Relaxed structures: Cmcm NbB(010) on Pmmn Ag3Sn(001)

6 cells of NbB(010) on 2 of Ag3Sn(001), with [001] along [010]; the film is strained by −3.5% and −4.9% in the plane and +2.4% along its normal. The learned potential PET-MAD placed the film on the substrate, for up to three pairs of terminations. DFT then relaxed up to 6 Å on each side of the interface, with the rest of the substrate held and the rest of the film rigid, and the same atoms of each slab alone.

The interface (36 Ag, 36 B, 36 Nb and 12 Sn atoms), relaxed in r2SCAN+rVV10:
120
Lattice="0 6.0215 0 -9.527 0 0 0 0 40.96" pbc="T T F"
Sn -7.144 0.001 6.799
Sn -2.381 0.001 6.799
Ag -7.143 3.011 7.032
Ag -2.38 3.011 7.032
Ag -9.523 1.472 7.674
Ag -4.76 1.472 7.674
Ag -9.525 4.548 7.678
Ag -4.762 4.548 7.678
Ag -7.144 1.474 9.427
Ag -2.381 1.474 9.427
Ag -7.145 4.544 9.429
Ag -2.381 4.544 9.429
Ag -4.765 6.021 10.229
Ag -0.002 6.021 10.229
Sn -4.764 3.009 10.285
Sn 0 3.009 10.285
Sn -7.145 0 12.009
Sn -2.382 0 12.009
Ag -7.145 3.011 12.035
Ag -2.382 3.011 12.035
Ag -4.764 1.505 12.881
Ag 0 1.505 12.881
Ag -4.764 4.517 12.881
Ag 0 4.517 12.881
Ag -7.145 1.506 14.565
Ag -2.382 1.506 14.565
Ag -7.145 4.516 14.565
Ag -2.382 4.516 14.565
Ag -4.764 0 15.412
Ag 0 0 15.412
Sn -4.764 3.011 15.437
Sn 0 3.011 15.437
Sn -7.145 0.002 17.144
Ag -7.145 3.013 17.089
Sn -2.382 0.002 17.259
Ag -2.381 3.013 17.292
Ag -4.704 1.511 18.025
Ag -0.059 1.511 18.024
Ag -4.703 4.514 18.025
Ag -0.059 4.515 18.024
Ag -7.145 1.521 19.553
Ag -7.145 4.506 19.553
Ag -2.381 1.433 20.01
Ag -2.382 4.613 20.014
Ag -9.281 0.003 20.511
Ag -5.008 0.003 20.512
Sn -9.313 3.014 20.531
Sn -4.978 3.014 20.534
Nb -7.143 1.493 22.6
Nb -7.142 4.532 22.601
Nb -3.911 1.509 22.718
Nb -0.846 1.509 22.717
Nb -3.913 4.516 22.718
Nb -0.845 4.517 22.718
B -8.737 0.002 23.545
B -5.548 0.002 23.545
B -2.379 0.002 23.643
B -8.723 3.013 23.566
B -5.562 3.013 23.566
B -2.379 3.013 23.622
B -8.723 1.506 24.442
B -5.561 1.506 24.442
B -8.723 4.52 24.443
B -5.562 4.52 24.443
B -2.379 1.51 24.553
B -2.379 4.515 24.553
Nb -7.142 0.002 25.292
Nb -3.984 0.002 25.337
Nb -0.774 0.002 25.337
Nb -7.142 3.013 25.29
Nb -3.986 3.013 25.334
Nb -0.772 3.013 25.334
Nb -8.725 1.507 27.225
Nb -5.56 1.507 27.225
Nb -2.379 1.508 27.225
Nb -8.725 4.519 27.225
Nb -5.56 4.519 27.225
Nb -2.379 4.518 27.225
B -7.142 0.002 28.016
B -3.967 0.002 28.016
B -0.791 0.002 28.016
B -7.142 3.013 28.016
B -3.967 3.013 28.016
B -0.791 3.013 28.016
B -7.143 1.508 29.011
B -3.967 1.508 29.011
B -0.791 1.508 29.011
B -7.143 4.519 29.011
B -3.967 4.519 29.011
B -0.791 4.519 29.011
Nb -8.73 0.003 29.819
Nb -5.555 0.003 29.819
Nb -2.379 0.003 29.819
Nb -8.73 3.013 29.819
Nb -5.555 3.013 29.819
Nb -2.379 3.013 29.819
Nb -7.142 1.506 31.67
Nb -3.966 1.506 31.67
Nb -0.791 1.506 31.67
Nb -7.142 4.517 31.67
Nb -3.966 4.517 31.67
Nb -0.791 4.517 31.67
B -8.73 0.002 32.486
B -5.554 0.002 32.486
B -2.379 0.002 32.486
B -8.73 3.012 32.486
B -5.554 3.012 32.486
B -2.379 3.012 32.486
B -8.731 1.505 33.437
B -5.556 1.505 33.437
B -2.38 1.505 33.437
B -8.731 4.516 33.437
B -5.556 4.516 33.437
B -2.38 4.516 33.437
Nb -7.143 0.001 34.246
Nb -3.967 0.001 34.246
Nb -0.791 0.001 34.246
Nb -7.143 3.011 34.246
Nb -3.967 3.011 34.246
Nb -0.791 3.011 34.246

The strained slab of Cmcm NbB(010) alone (36 B and 36 Nb atoms), relaxed in r2SCAN+rVV10:
72
Lattice="0 6.0215 0 -9.527 0 0 0 0 25.6" pbc="T T F"
Nb -7.142 1.508 6.997
Nb -3.966 1.508 6.997
Nb -0.79 1.508 6.997
Nb -7.141 4.519 6.997
Nb -3.966 4.519 6.997
Nb -0.79 4.519 6.997
B -8.729 0.003 7.841
B -5.553 0.003 7.841
B -2.378 0.003 7.841
B -8.729 3.014 7.841
B -5.553 3.013 7.841
B -2.377 3.014 7.841
B -8.729 1.508 8.742
B -5.553 1.508 8.742
B -2.378 1.508 8.742
B -8.729 4.519 8.742
B -5.553 4.519 8.742
B -2.378 4.519 8.742
Nb -7.141 0.003 9.597
Nb -3.966 0.003 9.597
Nb -0.79 0.003 9.597
Nb -7.141 3.014 9.597
Nb -3.966 3.014 9.597
Nb -0.79 3.014 9.597
Nb -8.729 1.508 11.515
Nb -5.553 1.508 11.515
Nb -2.378 1.508 11.515
Nb -8.729 4.519 11.515
Nb -5.553 4.519 11.515
Nb -2.378 4.519 11.515
B -7.141 0.003 12.303
B -3.965 0.003 12.303
B -0.79 0.003 12.303
B -7.141 3.013 12.303
B -3.965 3.013 12.303
B -0.79 3.013 12.303
B -7.141 1.508 13.298
B -3.966 1.508 13.298
B -0.79 1.508 13.298
B -7.141 4.519 13.298
B -3.966 4.519 13.298
B -0.79 4.519 13.298
Nb -8.729 0.003 14.106
Nb -5.553 0.003 14.106
Nb -2.378 0.003 14.106
Nb -8.729 3.014 14.106
Nb -5.553 3.014 14.106
Nb -2.378 3.014 14.106
Nb -7.141 1.507 15.957
Nb -3.965 1.507 15.957
Nb -0.789 1.507 15.957
Nb -7.141 4.518 15.957
Nb -3.965 4.518 15.957
Nb -0.789 4.518 15.957
B -8.729 0.002 16.773
B -5.553 0.002 16.773
B -2.377 0.002 16.773
B -8.729 3.013 16.773
B -5.553 3.013 16.773
B -2.377 3.013 16.773
B -8.73 1.506 17.724
B -5.554 1.506 17.724
B -2.379 1.506 17.724
B -8.73 4.516 17.724
B -5.554 4.516 17.724
B -2.379 4.516 17.724
Nb -7.141 0.001 18.534
Nb -3.966 0.001 18.534
Nb -0.79 0.001 18.534
Nb -7.141 3.012 18.534
Nb -3.966 3.012 18.534
Nb -0.79 3.012 18.534
